Relaxed crystal structures

SF6 (P-3m1), relaxed in r2SCAN+rVV10:
{"group": "P-3m1", "cell": {"a": 7.987, "c": 4.513}, "sites": [["S", "1a", 0, 0, 0], ["S", "2d", "1/3", "2/3", 0.4447], ["F", "6i", 0.0929, 0.9071, 0.2012], ["F", "6i", 0.2404, 0.7596, 0.646], ["F", "6i", 0.4262, 0.5738, 0.2433]]}

SiS2F12 (R-3), relaxed in r2SCAN+rVV10:
{"group": "R-3", "cell": {"a": 5.42, "c": 22.878}, "sites": [["Si", "3a", 0, 0, 0], ["S", "6c", 0, 0, 0.249], ["F", "18f", 0.2434, 0.2664, 0.0426], ["F", "18f", 0.931, 0.3871, 0.1204]]}

(SF6)(F2) (R-3), relaxed in r2SCAN+rVV10:
{"group": "R-3", "cell": {"a": 6.991, "c": 8.191}, "sites": [["S", "3b", 0, 0, 0.5], ["F", "18f", 0.0486, 0.2032, 0.6109], ["F", "6c", 0, 0, 0.0853]]}

(SF6)(F2) (R-3), relaxed in r2SCAN+rVV10:
{"group": "R-3", "cell": {"a": 4.797, "c": 36.814}, "sites": [["S", "6c", 0, 0, 0.2246], ["F", "18f", 0.2764, 0.0185, 0.2493], ["F", "18f", 0.7235, 0.9816, 0.1998], ["F", "6c", 0, 0, 0.3231], ["F", "6c", 0, 0, 0.361]]}

(SF6)(F2) (P-1), relaxed in r2SCAN+rVV10:
{"group": "P-1", "cell": {"a": 4.722, "b": 8.145, "c": 12.58, "alpha": 103.78, "beta": 96.92, "gamma": 90.29}, "sites": [["S", "2i", 0.0526, 0.2325, 0.1786], ["S", "2i", 0.4381, 0.2686, 0.8231], ["F", "2i", 0.06, 0.8787, 0.748], ["F", "2i", 0.0642, 0.6053, 0.7464], ["F", "2i", 0.1401, 0.236, 0.749], ["F", "2i", 0.164, 0.344, 0.1048], ["F", "2i", 0.1697, 0.0706, 0.1034], ["F", "2i", 0.2057, 0.1442, 0.542], ["F", "2i", 0.2143, 0.6337, 0.5544], ["F", "2i", 0.2416, 0.7975, 0.898], ["F", "2i", 0.2645, 0.6984, 0.1028], ["F", "2i", 0.2906, 0.6222, 0.4489], ["F", "2i", 0.2991, 0.0836, 0.4389], ["F", "2i", 0.3227, 0.4315, 0.8977], ["F", "2i", 0.3341, 0.1594, 0.8996], ["F", "2i", 0.3462, 0.2625, 0.2551], ["F", "2i", 0.447, 0.8944, 0.2515], ["F", "2i", 0.458, 0.6222, 0.2535]]}

(SF6)(F2) (Cmcm), relaxed in r2SCAN+rVV10:
{"group": "Cmcm", "cell": {"a": 5.92, "b": 9.932, "c": 7.889}, "sites": [["S", "4c", 0, 0.3616, 0.25], ["F", "8f", 0, 0.3603, 0.4499], ["F", "8g", 0.1888, 0.2499, 0.25], ["F", "8g", 0.1868, 0.4738, 0.25], ["F", "8f", 0, 0.0698, 0.0108]]}

NeSF6 (Cmcm), relaxed in r2SCAN+rVV10:
{"group": "Cmcm", "cell": {"a": 7.136, "b": 9.912, "c": 5.918}, "sites": [["S", "4c", 0, 0.3246, 0.25], ["F", "8f", 0, 0.3244, 0.5157], ["F", "8g", 0.1561, 0.2125, 0.25], ["F", "8g", 0.1562, 0.4369, 0.25], ["Ne", "4a", 0, 0, 0]]}

(SF6)(F2) (C2/m), relaxed in r2SCAN+rVV10:
{"group": "C2/m", "cell": {"a": 7.612, "b": 5.586, "c": 11.587, "beta": 111.27}, "sites": [["S", "4i", 0.2438, 0, 0.1968], ["F", "4i", 0.4469, 0, 0.1906], ["F", "4i", 1.0404, 0, 0.2027], ["F", "8j", 0.3068, 0.1993, 0.2999], ["F", "8j", 0.1811, 0.1994, 0.0941], ["F", "4i", 0.1532, 0, 0.4849], ["F", "4i", 0.3495, 0, 0.5432]]}

(SF6)(F2) (C2/c), relaxed in r2SCAN+rVV10:
{"group": "C2/c", "cell": {"a": 7.586, "b": 5.569, "c": 21.324, "beta": 92.7}, "sites": [["S", "8f", 0.1077, 0.1293, 0.404], ["F", "8f", 0.0939, 0.3301, 0.3519], ["F", "8f", 0.0983, 0.0697, 0.8514], ["F", "8f", 0.0993, 0.1248, 0.0936], ["F", "8f", 0.1161, 0.3287, 0.4564], ["F", "8f", 0.1221, 0.0718, 0.9558], ["F", "8f", 0.1604, 0.3699, 0.7421], ["F", "8f", 0.1708, 0.1301, 0.2285], ["F", "8f", 0.1854, 0.366, 0.5983]]}

(SF6)(F2) (C2/c), relaxed in r2SCAN:
{"group": "C2/c", "cell": {"a": 7.77, "b": 5.882, "c": 22.206, "beta": 92.03}, "sites": [["S", "8f", 0.1099, 0.1286, 0.4037], ["F", "8f", 0.0966, 0.318, 0.3536], ["F", "8f", 0.1016, 0.0604, 0.8534], ["F", "8f", 0.0922, 0.1238, 0.0935], ["F", "8f", 0.1178, 0.3177, 0.4538], ["F", "8f", 0.1235, 0.0611, 0.9536], ["F", "8f", 0.1639, 0.371, 0.7442], ["F", "8f", 0.1713, 0.1291, 0.2284], ["F", "8f", 0.188, 0.3666, 0.5991]]}
